Relaxed structures from a DFT study of a free-standing (10-10) film of 3 cation layers cut from wurtzite (P63mc) AlN; bare

They can include metastable forms, forms that only their symmetry keeps from distorting, and reference structures, such as a clean host or a free molecule. Many lattices were held, and may come from another functional. Learned potentials proposed many of the starting structures, and made any amorphous part.

A film (6 Al and 6 N atoms), relaxed in r2SCAN+rVV10:
12
Lattice="3.1017 0 0 0 4.9695 0 0 0 20.2" pbc="T T F"
N 0.002 1.863 7.014
Al 0.002 0.114 7.227
Al 1.553 2.45 7.77
N 1.552 4.343 7.858
N 1.552 1.883 9.653
Al 1.553 4.963 9.709
Al 0.002 2.478 10.49
N 0.002 4.368 10.546
N 0.002 1.858 12.342
Al 0.002 4.935 12.43
Al 1.553 2.6 12.972
N 1.553 4.348 13.186

A film (6 Al and 6 N atoms), relaxed in r2SCAN+rVV10:
12
Lattice="3.1017 0 0 0 4.9695 0 0 0 20.1" pbc="T T F"
N 0.015 2.41 6.984
Al 0.015 4.137 7.25
Al 1.566 1.803 7.676
N 1.566 4.899 7.771
N 1.566 1.921 9.649
Al 1.566 0.068 9.707
Al 0.015 2.552 10.393
N 0.015 4.406 10.451
N 0.015 2.415 12.329
Al 0.015 4.288 12.424
Al 1.566 1.652 12.85
N 1.566 4.894 13.116
